Relaxed crystal structures

In(NH3)2F3 (C2/m), relaxed in r2SCAN+rVV10:
{"group": "C2/m", "cell": {"a": 9.814, "b": 4.257, "c": 6.966, "beta": 130.62}, "sites": [["In", "2a", 0, 0, 0], ["N", "4i", 0.2927, 0, 0.3019], ["H", "4i", 0.3332, 0, 0.4784], ["H", "8j", 0.1506, 0.3059, 0.7097], ["F", "2b", 0, 0.5, 0], ["F", "4i", 0.0315, 0, 0.733]]}

K2NaInF6 (Fm-3m), relaxed in r2SCAN+rVV10:
{"group": "Fm-3m", "cell": {"a": 8.484}, "sites": [["In", "4a", 0, 0, 0], ["Na", "4b", 0.5, 0.5, 0.5], ["K", "8c", 0.25, 0.25, 0.25], ["F", "24e", 0.2429, 0, 0]]}

Cs2AgInF6 (Fm-3m), relaxed in r2SCAN+rVV10:
{"group": "Fm-3m", "cell": {"a": 8.987}, "sites": [["In", "4a", 0, 0, 0], ["Ag", "4b", 0.5, 0.5, 0.5], ["Cs", "8c", 0.25, 0.25, 0.25], ["F", "24e", 0.2314, 0, 0]]}

Ag2InRhF8 (P-1), relaxed in r2SCAN+rVV10:
{"group": "P-1", "cell": {"a": 6.375, "b": 4.954, "c": 5.569, "alpha": 89.92, "beta": 105.84, "gamma": 89.85}, "sites": [["In", "1a", 0, 0, 0], ["Rh", "1g", 0, 0.5, 0.5], ["Ag", "1f", 0.5, 0, 0.5], ["Ag", "1e", 0.5, 0.5, 0], ["F", "2i", 0.9057, 0.353, 0.156], ["F", "2i", 0.0999, 0.8301, 0.3616], ["F", "2i", 0.3144, 0.1156, 0.07], ["F", "2i", 0.3047, 0.3737, 0.5704]]}

In(NO3)2F (P-1), relaxed in r2SCAN+rVV10:
{"group": "P-1", "cell": {"a": 4.722, "b": 4.133, "c": 6.821, "alpha": 86.71, "beta": 87.54, "gamma": 74.5}, "sites": [["In", "1a", 0, 0, 0], ["F", "1c", 0, 0.5, 0], ["N", "2i", 0.5152, 0.9009, 0.2722], ["O", "2i", 0.2532, 0.8755, 0.267], ["O", "2i", 0.5814, 0.1311, 0.1567], ["O", "2i", 0.6906, 0.7236, 0.3815]]}

In(NO3)2F (C2/m), relaxed in r2SCAN+rVV10:
{"group": "C2/m", "cell": {"a": 15.6, "b": 4.157, "c": 4.461, "beta": 102.68}, "sites": [["In", "2a", 0, 0, 0], ["F", "2b", 0, 0.5, 0], ["N", "4i", 0.1522, 0, 0.8337], ["O", "4i", 0.0769, 0, 0.6341], ["O", "4i", 0.1436, 0, 0.1131], ["O", "4i", 0.2213, 0, 0.7615]]}

Na2InRhF8 (P-1), relaxed in r2SCAN+rVV10:
{"group": "P-1", "cell": {"a": 6.005, "b": 4.893, "c": 5.763, "alpha": 89.87, "beta": 109.52, "gamma": 90.82}, "sites": [["In", "1a", 0, 0, 0], ["Rh", "1g", 0, 0.5, 0.5], ["Na", "1f", 0.5, 0, 0.5], ["Na", "1e", 0.5, 0.5, 0], ["F", "2i", 0.8567, 0.267, 0.2021], ["F", "2i", 0.1484, 0.7387, 0.31], ["F", "2i", 0.315, 0.1873, 0.1372], ["F", "2i", 0.2919, 0.2911, 0.6342]]}

Ag2InRhF8 (P-1), relaxed in r2SCAN+rVV10:
{"group": "P-1", "cell": {"a": 5.915, "b": 5.15, "c": 5.358, "alpha": 89.81, "beta": 95.26, "gamma": 90.19}, "sites": [["In", "1a", 0, 0, 0], ["Rh", "1g", 0, 0.5, 0.5], ["Ag", "1f", 0.5, 0, 0.5], ["Ag", "1e", 0.5, 0.5, 0], ["F", "2i", 0.8853, 0.1807, 0.3194], ["F", "2i", 0.1152, 0.6556, 0.1952], ["F", "2i", 0.316, 0.1285, 0.1048], ["F", "2i", 0.3003, 0.3555, 0.6117]]}

Ag2InRhF8 (P2), relaxed in r2SCAN+rVV10:
{"group": "P2", "cell": {"a": 5.599, "b": 5.74, "c": 5.436, "beta": 92.86}, "sites": [["In", "1a", 0, 0.16, 0], ["Rh", "1b", 0, 0.8509, 0.5], ["Ag", "1c", 0.5, 0.683, 0], ["Ag", "1d", 0.5, 0.3638, 0.5], ["F", "2e", 0.1849, 0.877, 0.1955], ["F", "2e", 0.2024, 0.092, 0.6861], ["F", "2e", 0.2577, 0.3676, 0.1445], ["F", "2e", 0.2017, 0.6171, 0.6668]]}

Ag2InRhF8 (Cm), relaxed in r2SCAN+rVV10:
{"group": "Cm", "cell": {"a": 15.402, "b": 4.028, "c": 5.587, "beta": 94.28}, "sites": [["In", "2a", 0.092, 0, 0], ["Rh", "2a", 0.9126, 0, 0.4594], ["Ag", "2a", 0.6912, 0, 0.5462], ["Ag", "2a", 0.3463, 0, -0.0051], ["F", "2a", 0.576, 0, -0.0161], ["F", "2a", 0.407, 0, 0.4401], ["F", "2a", 0.9701, 0, 0.1496], ["F", "2a", 0.0259, 0, 0.6558], ["F", "2a", 0.2011, 0, 0.8115], ["F", "2a", 0.1605, 0, 0.3226], ["F", "2a", 0.8048, 0, 0.2526], ["F", "2a", 0.8482, 0, 0.7467]]}
